Relaxed structures from a DFT study of As on C's site at the stacking fault (4,1) on (0001) in SiC (P63mc); 4H polytype

They can include metastable forms, forms that only their symmetry keeps from distorting, and reference structures, such as a clean host or a free molecule. Many lattices were held, and may come from another functional. Learned potentials proposed many of the starting structures, and made any amorphous part.

A periodic cell with the fault and a point defect at one site (1 As, 107 C and 108 Si atoms, charge +1), relaxed in r2SCAN:
216
Lattice="9.2277 -5.3276 0 0 10.6552 0 0 0 22.6585" pbc="T T T"
Si 4.613 -2.664 0.003
Si 7.689 -2.664 0.002
Si 3.075 0 0.003
Si 6.151 -0.001 0.002
Si 1.537 2.663 0.003
Si 4.613 2.663 0.003
Si 7.689 2.663 0.003
Si -0.001 5.327 0.003
Si 3.075 5.327 0.002
Si 6.151 5.327 0.003
Si 9.227 5.327 0.002
Si 1.537 7.991 0.003
C 4.613 -2.664 1.893
C 7.689 -2.664 1.893
C -0.001 -0.001 1.893
C 3.076 0 1.893
C 6.151 0 1.89
C 1.538 2.664 1.893
C 4.613 2.663 1.892
C 7.689 2.663 1.893
C -0.001 5.327 1.892
C 3.075 5.327 1.89
C 6.151 5.327 1.893
C 1.537 7.991 1.893
Si 6.15 -3.552 2.511
Si 1.538 -0.889 2.51
Si 4.615 -0.888 2.51
Si 7.688 -0.887 2.51
Si -0.001 1.776 2.51
Si 3.076 1.776 2.511
Si 6.151 1.774 2.51
Si 1.538 4.44 2.51
Si 4.612 4.44 2.51
Si 7.688 4.439 2.511
Si -0.001 7.102 2.511
Si 3.076 7.102 2.51
C 6.15 -3.551 4.398
C 1.54 -0.889 4.398
C 4.617 -0.888 4.396
C 7.688 -0.886 4.396
C 0 1.778 4.397
C 3.077 1.777 4.398
C 6.151 1.773 4.396
C 1.54 4.442 4.396
C 4.61 4.44 4.396
C 7.688 4.438 4.398
C 0 7.102 4.398
C 3.077 7.1 4.396
Si 7.688 -4.439 5.016
Si 3.084 -1.78 5.013
Si 6.153 -1.776 5.024
Si 1.54 0.889 5.016
Si 4.613 0.886 5.024
Si 7.689 0.889 5.024
Si 6.144 3.547 5.013
Si 0 3.56 5.013
Si 3.074 3.552 5.024
Si 1.539 6.217 5.024
Si 4.614 6.214 5.024
Si 0 8.877 5.017
C 7.689 -4.438 6.912
C 3.093 -1.785 6.902
C 6.156 -1.776 6.922
C 1.54 0.889 6.912
C 4.613 0.885 6.922
C 7.689 0.891 6.922
C 6.136 3.542 6.902
C 0.001 3.571 6.902
C 3.073 3.552 6.922
C 1.54 6.218 6.922
C 4.616 6.213 6.922
C 0.001 8.877 6.912
Si 6.152 -3.551 7.538
Si 1.562 -0.901 7.494
Si 4.618 -0.89 7.539
Si 7.69 -0.883 7.538
Si 0.001 1.804 7.494
Si 3.077 1.777 7.538
Si 6.149 1.774 7.538
Si 1.539 4.444 7.538
Si 4.61 4.438 7.538
Si 7.666 4.426 7.494
Si 0.001 7.103 7.538
Si 3.08 7.102 7.538
C 6.15 -3.55 9.435
C 1.571 -0.906 9.38
C 4.617 -0.889 9.434
C 7.691 -0.885 9.434
C 0.001 1.814 9.38
C 3.079 1.777 9.435
C 6.149 1.775 9.434
C 1.538 4.443 9.434
C 4.612 4.438 9.434
C 7.657 4.421 9.38
C 0.001 7.101 9.436
C 3.079 7.103 9.434
Si 0 0 9.752
Si 4.612 -2.662 10.063
Si 7.68 -2.656 10.052
Si 3.088 0.006 10.053
Si 6.153 0 10.058
Si 1.55 2.671 10.053
Si 4.617 2.666 10.063
Si 7.69 2.651 10.052
Si 0.001 5.324 10.063
Si 3.076 5.328 10.058
Si 6.141 5.334 10.053
Si 1.539 7.979 10.052
As 0 0 11.948
C 4.608 -2.66 11.957
C 7.658 -2.611 11.957
C 3.138 0.003 11.957
C 6.152 0 11.952
C 7.661 2.609 11.957
C 1.571 2.717 11.957
C 4.621 2.668 11.957
C 0 5.32 11.957
C 3.076 5.328 11.952
C 6.09 5.33 11.957
C 1.568 7.938 11.957
Si 3.081 -1.778 12.597
Si 6.123 -1.744 12.59
Si 7.677 0.847 12.59
Si 4.656 0.898 12.59
Si 6.148 3.55 12.597
Si 0.001 3.557 12.597
Si 3.105 3.584 12.59
Si 1.551 6.175 12.59
Si 4.572 6.225 12.59
Si 7.444 -4.298 12.69
Si 1.784 1.03 12.691
Si 0 8.596 12.69
C 7.657 -4.42 14.529
C 3.075 -1.775 14.479
C 6.143 -1.772 14.48
C 1.571 0.907 14.53
C 4.621 0.894 14.48
C 7.691 0.879 14.48
C 0 3.551 14.479
C 3.084 3.555 14.48
C 6.152 3.552 14.478
C 1.537 6.207 14.48
C 4.607 6.221 14.48
C 0 8.841 14.529
Si 1.548 -0.894 15.124
Si 4.612 -0.881 15.119
Si 7.685 -0.893 15.119
Si 0 1.787 15.124
Si 6.159 1.774 15.119
Si 1.543 4.435 15.119
Si 4.616 4.447 15.119
Si 7.68 4.434 15.124
Si 3.069 7.102 15.119
Si 6.123 -3.535 15.154
Si 3.105 1.793 15.155
Si 0 7.07 15.154
C 6.14 -3.545 17.025
C 1.537 -0.888 17.006
C 4.611 -0.885 17.006
C 7.687 -0.892 17.006
C -0.001 1.775 17.006
C 3.087 1.782 17.025
C 6.155 1.776 17.006
C 1.539 4.436 17.006
C 4.615 4.443 17.005
C 7.689 4.44 17.006
C 0 7.09 17.025
C 3.071 7.104 17.006
Si 7.687 -4.439 17.64
Si 3.075 -1.776 17.64
Si 6.148 -1.771 17.646
Si 1.54 0.889 17.64
Si 4.62 0.889 17.646
Si 7.687 0.882 17.646
Si -0.001 3.551 17.64
Si 3.079 3.557 17.647
Si 6.151 3.552 17.64
Si 1.54 6.21 17.646
Si 4.607 6.216 17.646
Si -0.001 8.877 17.64
C 7.689 -4.44 19.525
C 3.076 -1.776 19.526
C 6.151 -1.774 19.529
C 1.538 0.888 19.525
C 4.615 0.887 19.529
C 7.688 0.886 19.529
C -0.001 3.552 19.526
C 3.076 3.554 19.53
C 6.151 3.551 19.525
C 1.539 6.214 19.529
C 4.611 6.215 19.529
C -0.001 8.879 19.525
Si 6.151 -3.552 20.151
Si 1.537 -0.888 20.15
Si 4.613 -0.888 20.153
Si 7.689 -0.889 20.153
Si -0.001 1.775 20.15
Si 3.076 1.776 20.151
Si 6.152 1.776 20.153
Si 1.537 4.439 20.153
Si 4.614 4.44 20.154
Si 7.689 4.439 20.151
Si -0.001 7.103 20.151
Si 3.075 7.103 20.153
C 9.227 -3.552 22.032
C 1.537 -0.888 22.032
C 4.612 -0.889 22.033
C 7.689 -0.889 22.033
C 3.075 1.775 22.032
C 6.151 1.776 22.033
C 1.537 4.439 22.033
C 4.614 4.439 22.034
C 7.689 4.439 22.032
C -0.001 7.103 22.032
C 3.075 7.104 22.033
C 6.151 7.103 22.032

A periodic cell with the fault and a point defect at one site (1 As, 107 C and 108 Si atoms, charge +1), relaxed in r2SCAN:
216
Lattice="9.2277 -5.3276 0 0 10.6552 0 0 0 22.6585" pbc="T T T"
Si 4.614 -2.665 0.014
Si 7.69 -2.664 0.01
Si 0.001 0 0.01
Si 3.076 0 0.01
Si 6.153 0 0.014
Si 1.539 2.663 0.01
Si 4.615 2.663 0.01
Si 7.691 2.663 0.014
Si 0 5.327 0.014
Si 3.077 5.327 0.014
Si 6.153 5.328 0.014
Si 1.539 7.991 0.01
C 4.615 -2.664 1.9
C 7.691 -2.665 1.898
C 0.001 0 1.898
C 3.077 -0.001 1.898
C 6.153 -0.001 1.9
C 1.539 2.663 1.898
C 4.615 2.663 1.898
C 7.691 2.663 1.9
C 0.001 5.327 1.9
C 3.077 5.327 1.9
C 6.153 5.327 1.9
C 1.539 7.991 1.898
Si 6.153 -3.552 2.52
Si 1.539 -0.888 2.519
Si 4.615 -0.888 2.52
Si 7.691 -0.888 2.52
Si 0.001 1.775 2.519
Si 3.077 1.775 2.519
Si 6.153 1.775 2.52
Si 1.539 4.439 2.52
Si 4.615 4.439 2.52
Si 7.691 4.439 2.52
Si 0.001 7.103 2.52
Si 3.077 7.103 2.52
C 6.153 -3.553 4.403
C 1.539 -0.889 4.403
C 4.616 -0.889 4.404
C 7.691 -0.888 4.403
C 0.001 1.775 4.403
C 3.077 1.775 4.403
C 6.153 1.775 4.403
C 1.539 4.44 4.404
C 4.615 4.439 4.403
C 7.69 4.439 4.404
C 0.001 7.103 4.403
C 3.077 7.103 4.403
Si 7.69 -4.44 5.028
Si 3.077 -1.777 5.028
Si 6.155 -1.778 5.028
Si 1.539 0.887 5.028
Si 4.616 0.887 5.028
Si 7.691 0.887 5.03
Si 6.151 3.55 5.028
Si 0.001 3.552 5.028
Si 3.078 3.552 5.028
Si 1.539 6.217 5.028
Si 4.615 6.215 5.03
Si 0.001 8.878 5.028
C 3.079 -1.777 6.92
C 6.158 -1.78 6.919
C 1.539 0.887 6.92
C 4.616 0.886 6.92
C 7.691 0.887 6.925
C 6.147 3.548 6.919
C 0.002 3.553 6.92
C 3.076 3.553 6.92
C 9.227 3.551 6.92
C 1.539 6.221 6.919
C 4.615 6.215 6.925
C 7.689 6.213 6.92
Si 6.154 -3.554 7.541
Si 9.227 -3.551 7.532
Si 4.622 -0.893 7.529
Si 7.692 -0.889 7.541
Si 3.079 1.776 7.532
Si 6.152 1.774 7.541
Si 1.539 4.448 7.529
Si 4.613 4.439 7.541
Si 7.683 4.435 7.529
Si 0 7.104 7.542
Si 3.077 7.104 7.542
Si 1.539 9.765 7.532
C 9.226 -3.551 9.423
C 4.631 -0.898 9.412
C 7.694 -0.889 9.434
C 3.078 1.776 9.423
C 6.15 1.772 9.434
C 9.227 1.779 9.434
C 4.611 4.439 9.434
C 7.673 4.429 9.412
C 1.538 4.459 9.412
C 3.077 7.106 9.434
C 6.154 7.1 9.434
C 1.538 9.765 9.423
Si 3.101 -0.015 10.007
Si 1.538 2.692 10.007
Si 9.203 5.313 10.007
Si 4.618 -2.667 10.052
Si 7.689 -2.664 10.053
Si 6.156 -0.003 10.052
Si 4.615 2.664 10.053
Si 7.686 2.661 10.052
Si 0.001 5.332 10.052
Si 3.076 5.332 10.052
Si 6.148 5.325 10.052
Si 1.538 7.99 10.053
C 4.617 -2.665 11.948
C 3.111 -0.02 11.892
C 6.154 -0.003 11.948
C 1.538 2.704 11.892
C 7.687 2.663 11.948
C 0.001 5.33 11.948
C 3.075 5.33 11.948
C 6.15 5.325 11.948
C 9.194 5.308 11.892
C 7.688 -2.663 11.951
C 4.616 2.665 11.951
C 1.538 7.989 11.951
Si 1.538 0.888 12.255
Si 6.149 -1.774 12.578
Si 9.217 -1.769 12.566
Si 4.626 0.894 12.567
Si 7.69 0.888 12.57
Si 9.227 3.539 12.567
Si 3.087 3.559 12.567
Si 6.155 3.553 12.578
Si 1.538 6.212 12.578
Si 4.614 6.215 12.57
Si 7.678 6.221 12.566
Si 3.077 8.866 12.567
As 1.538 0.887 14.448
C 6.145 -1.772 14.473
C 9.196 -1.723 14.47
C 4.675 0.889 14.471
C 7.689 0.888 14.461
C 9.198 3.498 14.47
C 3.108 3.604 14.471
C 6.159 3.556 14.473
C 1.538 6.207 14.473
C 4.614 6.215 14.461
C 7.628 6.217 14.47
C 3.105 8.825 14.47
Si 4.616 -0.89 15.12
Si 7.663 -0.855 15.107
Si 9.212 1.735 15.107
Si 6.194 1.782 15.107
Si 1.538 4.443 15.12
Si 7.687 4.438 15.12
Si 4.641 4.473 15.107
Si 3.091 7.063 15.107
Si 6.109 7.11 15.107
Si 8.983 -3.411 15.206
Si 3.32 1.917 15.206
Si 1.538 9.484 15.206
C 9.194 -3.532 17.049
C 4.61 -0.886 17.01
C 7.684 -0.883 17.002
C 3.11 1.796 17.049
C 6.16 1.778 17.002
C 9.226 1.768 17.002
C 1.538 4.435 17.01
C 4.62 4.445 17.002
C 7.694 4.442 17.01
C 3.078 7.096 17.002
C 6.144 7.106 17.002
C 1.538 9.728 17.049
Si 6.15 -1.775 17.642
Si 1.538 0.888 17.627
Si 7.69 0.888 17.644
Si 6.154 3.553 17.642
Si 1.538 6.214 17.642
Si 4.614 6.215 17.644
Si 9.221 -1.755 17.665
Si 4.636 0.884 17.665
Si 9.214 3.535 17.665
Si 3.084 3.572 17.665
Si 7.668 6.212 17.665
Si 3.09 8.862 17.665
C 3.083 -1.78 19.541
C 6.154 -1.777 19.529
C 1.538 0.888 19.516
C 4.621 0.884 19.541
C 7.69 0.887 19.53
C 9.221 3.547 19.541
C 0 3.559 19.541
C 3.077 3.559 19.541
C 6.15 3.55 19.529
C 1.538 6.218 19.529
C 4.614 6.215 19.53
C 7.683 6.212 19.541
Si 9.226 -3.551 20.155
Si 4.619 -0.891 20.166
Si 7.688 -0.886 20.163
Si 3.078 1.776 20.155
Si 6.155 1.776 20.162
Si 1.539 4.445 20.166
Si 4.616 4.442 20.163
Si 7.685 4.436 20.166
Si -0.001 7.1 20.163
Si 3.077 7.1 20.163
Si 6.149 7.104 20.162
Si 1.538 9.765 20.155
C 6.151 -3.552 22.04
C 1.539 -0.888 22.035
C 4.616 -0.889 22.042
C 7.689 -0.888 22.04
C 0.002 1.775 22.035
C 3.076 1.775 22.035
C 6.154 1.776 22.04
C 1.539 4.44 22.042
C 4.616 4.44 22.04
C 7.689 4.439 22.042
C 0.001 7.102 22.04
C 3.077 7.102 22.04

A periodic cell with the fault and a point defect at one site (1 As, 107 C and 108 Si atoms, charge +1), relaxed in r2SCAN:
216
Lattice="9.2277 -5.3276 0 0 10.6552 0 0 0 22.6585" pbc="T T T"
C 7.686 -2.661 1.885
C 0 0 1.886
C 3.075 0 1.888
C 6.151 0 1.886
C 9.224 0.002 1.885
C 1.537 2.665 1.888
C 4.614 2.664 1.888
C 7.692 2.666 1.885
C 3.075 5.328 1.886
C 6.155 5.33 1.885
C 1.538 7.988 1.885
C 4.613 7.988 1.885
Si 6.151 -3.551 2.505
Si 9.222 -3.549 2.497
Si 4.614 -0.893 2.497
Si 7.688 -0.887 2.505
Si 3.075 1.776 2.501
Si 6.157 1.778 2.497
Si 1.533 4.443 2.497
Si 4.618 4.444 2.497
Si 7.691 4.441 2.505
Si -0.001 7.104 2.505
Si 3.075 7.102 2.506
Si 1.537 9.762 2.497
C 6.151 -3.552 4.397
C 9.216 -3.547 4.383
C 4.615 -0.9 4.383
C 7.688 -0.887 4.398
C 3.075 1.776 4.403
C 6.162 1.78 4.383
C 9.227 1.776 4.397
C 1.528 4.447 4.383
C 4.622 4.447 4.383
C 7.69 4.44 4.397
C 3.075 7.102 4.398
C 1.535 9.755 4.383
Si 6.153 -1.779 5.023
Si 9.225 -1.775 5.018
Si 1.509 0.872 4.979
Si 4.642 0.872 4.979
Si 7.693 0.887 5.022
Si 9.224 3.549 5.022
Si 3.075 3.585 4.979
Si 6.153 3.553 5.018
Si 1.536 6.219 5.022
Si 4.614 6.219 5.022
Si 7.685 6.215 5.022
Si 3.075 8.877 5.018
C 6.152 -1.778 6.922
C 9.224 -1.774 6.921
C 1.502 0.867 6.868
C 4.649 0.867 6.868
C 7.691 0.888 6.922
C 9.226 3.55 6.922
C 3.075 3.593 6.868
C 6.154 3.553 6.921
C 1.536 6.218 6.922
C 4.614 6.218 6.922
C 7.686 6.216 6.922
C 3.075 8.877 6.921
Si 3.075 1.776 7.213
Si 6.151 -3.552 7.545
Si 9.215 -3.545 7.539
Si 4.613 -0.901 7.539
Si 7.685 -0.886 7.547
Si 6.163 1.783 7.539
Si 9.227 1.776 7.545
Si 1.526 4.446 7.539
Si 4.625 4.446 7.539
Si 7.693 4.442 7.547
Si 3.075 7.099 7.547
Si 1.537 9.754 7.539
C 6.151 -3.552 9.437
C 9.166 -3.55 9.442
C 4.642 -0.943 9.442
C 7.683 -0.885 9.441
As 3.075 1.775 9.417
C 6.213 1.778 9.442
C 7.696 4.444 9.441
C 1.505 4.492 9.442
C 4.646 4.491 9.442
C -0.001 7.103 9.437
C 3.075 7.096 9.441
C 1.509 9.712 9.442
Si 7.648 -2.655 10.075
Si 6.155 -0.002 10.081
Si 9.198 0.031 10.076
Si 7.731 2.673 10.075
Si 3.076 5.332 10.081
Si 9.224 5.325 10.081
Si 6.18 5.358 10.075
Si 1.525 7.95 10.075
Si 4.626 7.95 10.076
Si 3.076 -0.28 10.175
Si 1.295 2.803 10.174
Si 4.855 2.803 10.174
C 7.683 -2.659 11.966
C 0.001 0 11.963
C 3.076 -0.038 12.016
C 6.151 0 11.963
C 9.219 0.003 11.966
C 1.505 2.682 12.016
C 4.647 2.682 12.015
C 7.697 2.669 11.966
C 3.076 5.326 11.963
C 6.16 5.331 11.966
C 1.539 7.982 11.966
C 4.613 7.982 11.966
Si 7.693 -4.434 12.599
Si 6.146 -1.777 12.599
Si 9.199 -1.759 12.634
Si 1.529 0.882 12.605
Si 4.624 0.882 12.605
Si 7.687 0.894 12.599
Si 3.076 3.563 12.605
Si 6.181 3.568 12.634
Si 1.534 6.21 12.599
Si 4.618 6.21 12.599
Si 3.076 8.845 12.634
Si 0.007 8.878 12.599
C 7.693 -4.438 14.48
C 6.149 -1.775 14.48
C 9.217 -1.77 14.501
C 1.539 0.887 14.482
C 4.615 0.887 14.482
C 7.688 0.89 14.48
C 3.077 3.552 14.482
C 6.164 3.558 14.5
C 1.538 6.212 14.48
C 4.615 6.212 14.48
C 0.004 8.88 14.48
C 3.076 8.865 14.501
Si 6.152 -3.552 15.114
Si 9.227 -3.551 15.119
Si 4.614 -0.891 15.119
Si 7.682 -0.884 15.124
Si 3.077 1.775 15.115
Si 6.154 1.777 15.119
Si 1.536 4.44 15.119
Si 4.617 4.44 15.119
Si 7.699 4.444 15.124
Si 0.001 7.103 15.114
Si 3.077 7.093 15.124
Si 1.539 9.765 15.119
C 6.153 -3.552 17.001
C 1.539 -0.888 17.003
C 4.614 -0.888 17.003
C 7.687 -0.886 17.006
C 0.001 1.776 17.003
C 3.077 1.775 17.001
C 6.153 1.776 17.003
C 1.539 4.439 17.003
C 4.615 4.439 17.003
C 7.694 4.441 17.006
C 0.001 7.103 17.001
C 3.077 7.099 17.006
Si 7.691 -4.439 17.634
Si 6.151 -1.776 17.634
Si 1.539 0.888 17.633
Si 4.614 0.888 17.633
Si 7.69 0.889 17.634
Si 0 3.552 17.632
Si 3.077 3.551 17.633
Si 6.153 3.552 17.632
Si 1.538 6.214 17.634
Si 4.615 6.214 17.634
Si 0.002 8.879 17.634
Si 3.077 8.878 17.632
C 7.691 -4.439 19.52
C 3.077 -1.776 19.52
C 6.152 -1.776 19.521
C 1.539 0.888 19.52
C 4.615 0.888 19.52
C 7.69 0.889 19.52
C 0 3.552 19.52
C 3.077 3.552 19.52
C 6.153 3.552 19.52
C 1.538 6.215 19.52
C 4.615 6.215 19.52
C 0.001 8.879 19.52
Si 6.152 -3.552 20.142
Si 1.539 -0.888 20.142
Si 4.614 -0.888 20.143
Si 7.69 -0.888 20.141
Si 0 1.776 20.143
Si 3.077 1.776 20.142
Si 6.152 1.776 20.143
Si 1.538 4.439 20.143
Si 4.615 4.439 20.143
Si 7.691 4.44 20.141
Si 0.001 7.104 20.142
Si 3.076 7.103 20.141
C 6.152 -3.552 22.025
C 1.538 -0.888 22.027
C 4.614 -0.888 22.027
C 7.689 -0.887 22.025
C 0 1.777 22.027
C 3.076 1.776 22.026
C 6.152 1.777 22.027
C 1.537 4.44 22.027
C 4.615 4.44 22.027
C 7.69 4.44 22.025
C 0 7.104 22.025
C 3.076 7.103 22.025
Si 7.688 -2.663 22.651
Si 0 0 22.651
Si 3.076 0 22.652
Si 6.152 0 22.651
Si 9.226 0.001 22.651
Si 1.538 2.664 22.652
Si 4.614 2.664 22.652
Si 7.691 2.665 22.651
Si 3.076 5.328 22.652
Si 6.154 5.329 22.651
Si 1.538 7.99 22.651
Si 4.614 7.99 22.651

A periodic cell with the fault and a point defect at one site (1 As, 107 C and 108 Si atoms, charge +1), relaxed in r2SCAN:
216
Lattice="9.2277 -5.3276 0 0 10.6552 0 0 0 22.6585" pbc="T T T"
Si 7.685 -2.661 0.024
Si 3.076 -0.003 0.016
Si 6.154 -0.002 0.02
Si 9.223 0.002 0.024
Si 1.536 2.664 0.016
Si 4.616 2.664 0.016
Si 7.695 2.667 0.023
Si 3.077 5.329 0.02
Si 6.157 5.329 0.023
Si 9.226 5.326 0.02
Si 1.539 7.985 0.024
Si 4.614 7.985 0.024
C 7.688 -2.663 1.907
C 0 -0.001 1.904
C 3.076 0 1.902
C 6.152 -0.001 1.904
C 9.226 0 1.907
C 1.539 2.663 1.902
C 4.613 2.663 1.901
C 7.692 2.665 1.907
C 3.076 5.328 1.904
C 6.154 5.328 1.907
C 1.539 7.988 1.907
C 4.613 7.989 1.907
Si 6.152 -3.552 2.532
Si 4.614 -0.889 2.527
Si 7.689 -0.888 2.531
Si 0 1.776 2.527
Si 3.076 1.775 2.527
Si 6.152 1.776 2.527
Si 1.538 4.44 2.527
Si 4.614 4.439 2.527
Si 7.691 4.44 2.531
Si 0 7.103 2.532
Si 3.076 7.102 2.531
Si 1.538 9.766 2.527
C 6.151 -3.552 4.411
C 1.537 -0.888 4.408
C 4.614 -0.888 4.408
C 7.689 -0.888 4.411
C -0.001 1.775 4.408
C 3.075 1.776 4.408
C 6.152 1.775 4.408
C 1.538 4.44 4.408
C 4.614 4.44 4.408
C 7.69 4.44 4.411
C 0 7.103 4.411
C 3.075 7.103 4.411
Si 7.689 -4.44 5.039
Si 3.076 -1.776 5.037
Si 6.151 -1.776 5.039
Si 1.537 0.887 5.036
Si 4.614 0.888 5.036
Si 7.689 0.888 5.039
Si 0 3.551 5.037
Si 3.076 3.552 5.036
Si 6.151 3.551 5.037
Si 1.537 6.215 5.039
Si 4.614 6.215 5.039
Si 0 8.879 5.039
C 3.075 -1.775 6.925
C 6.152 -1.777 6.928
C 1.537 0.887 6.926
C 4.614 0.887 6.926
C 7.69 0.887 6.928
C 0.001 3.55 6.925
C 3.075 3.552 6.926
C 6.15 3.55 6.925
C 9.227 3.551 6.928
C 1.537 6.216 6.928
C 4.613 6.216 6.928
C 7.688 6.215 6.928
Si 6.151 -3.552 7.549
Si 9.227 -3.553 7.545
Si 4.614 -0.889 7.545
Si 7.692 -0.89 7.545
Si 3.075 1.775 7.543
Si 6.152 1.775 7.545
Si 1.537 4.44 7.545
Si 4.613 4.44 7.545
Si 7.686 4.437 7.545
Si -0.001 7.103 7.549
Si 3.075 7.106 7.545
Si 1.537 9.767 7.545
C 6.152 -3.553 9.439
C 9.226 -3.554 9.431
C 4.616 -0.889 9.431
C 7.696 -0.892 9.431
C 3.076 1.775 9.43
C 6.153 1.773 9.431
C 1.539 4.441 9.431
C 4.613 4.441 9.431
C 7.684 4.435 9.431
C 0 7.103 9.439
C 3.076 7.11 9.431
C 1.536 9.766 9.431
Si 3.076 -0.002 10.045
Si 6.16 -0.005 10.042
Si 1.536 2.664 10.045
Si 4.615 2.664 10.045
Si 3.076 5.336 10.042
Si 9.22 5.322 10.042
Si 4.614 -2.662 10.056
Si 7.691 -2.666 10.056
Si 7.688 2.661 10.056
Si 0.002 5.326 10.056
Si 6.15 5.326 10.056
Si 1.537 7.993 10.056
C 3.076 -0.003 11.935
C 6.169 -0.011 11.926
C 1.537 2.664 11.935
C 4.616 2.664 11.935
C 3.076 5.347 11.926
C 9.211 5.317 11.926
C 4.615 -2.66 11.95
C 7.694 -2.668 11.95
C 7.687 2.66 11.95
C 0.005 5.325 11.95
C 6.147 5.325 11.95
C 1.537 7.995 11.95
Si 1.514 0.873 12.518
Si 4.639 0.873 12.518
Si 3.076 3.579 12.518
Si 3.076 -1.774 12.569
Si 6.158 -1.779 12.566
Si 7.695 0.883 12.566
Si 0.002 3.55 12.569
Si 6.15 3.549 12.569
Si 9.222 3.549 12.566
Si 1.539 6.221 12.566
Si 4.613 6.221 12.566
Si 7.685 6.211 12.566
C 1.506 0.868 14.4
C 4.648 0.868 14.4
C 3.077 3.589 14.4
C 3.077 -1.771 14.471
C 6.16 -1.778 14.461
C 7.695 0.882 14.461
C 0.005 3.548 14.471
C 6.148 3.548 14.471
C 9.222 3.55 14.461
C 1.541 6.221 14.461
C 4.612 6.221 14.461
C 7.686 6.209 14.461
Si 3.077 1.775 14.773
Si 6.152 -3.553 15.088
Si 9.218 -3.558 15.084
Si 4.624 -0.895 15.084
Si 7.695 -0.891 15.097
Si 6.163 1.77 15.084
Si 7.686 4.436 15.097
Si 1.538 4.45 15.084
Si 4.615 4.45 15.084
Si 0.001 7.103 15.088
Si 3.077 7.107 15.097
Si 1.529 9.76 15.084
C 6.153 -3.553 16.984
C 9.168 -3.559 16.993
C 4.651 -0.938 16.993
C 7.7 -0.894 16.997
As 3.076 1.774 16.975
C 6.213 1.769 16.993
C 7.681 4.433 16.997
C 1.514 4.495 16.993
C 4.639 4.495 16.993
C 0.001 7.103 16.984
C 3.077 7.114 16.997
C 1.503 9.717 16.993
Si 3.077 -1.775 17.639
Si 6.182 -1.81 17.63
Si 7.734 0.878 17.63
Si 9.199 3.518 17.63
Si 0.002 3.55 17.639
Si 6.151 3.55 17.639
Si 7.647 6.206 17.63
Si 1.525 6.257 17.63
Si 4.629 6.257 17.63
Si 1.293 0.745 17.733
Si 4.86 0.745 17.733
Si 3.077 3.834 17.732
C 3.077 -1.77 19.53
C 6.159 -1.783 19.525
C 7.699 0.884 19.525
C 0.007 3.548 19.53
C 6.147 3.548 19.53
C 9.222 3.545 19.525
C 1.537 6.224 19.525
C 4.616 6.224 19.525
C 7.682 6.212 19.525
C 1.504 0.867 19.575
C 4.649 0.867 19.574
C 3.077 3.59 19.574
Si 3.076 1.775 20.148
Si 6.152 -3.552 20.163
Si 9.206 -3.549 20.183
Si 4.623 -0.91 20.183
Si 7.694 -0.89 20.159
Si 6.175 1.779 20.183
Si 7.688 4.437 20.159
Si 1.524 4.457 20.183
Si 4.629 4.457 20.183
Si 0.001 7.103 20.163
Si 3.077 7.106 20.159
Si 1.53 9.745 20.183
C 6.152 -3.552 22.043
C 7.69 -0.888 22.039
C 3.076 1.775 22.029
C 7.691 4.44 22.039
C 0 7.103 22.043
C 3.076 7.102 22.039
C 9.221 -3.55 22.052
C 4.616 -0.896 22.052
C 6.16 1.778 22.052
C 1.532 4.444 22.052
C 4.621 4.444 22.052
C 1.537 9.759 22.052
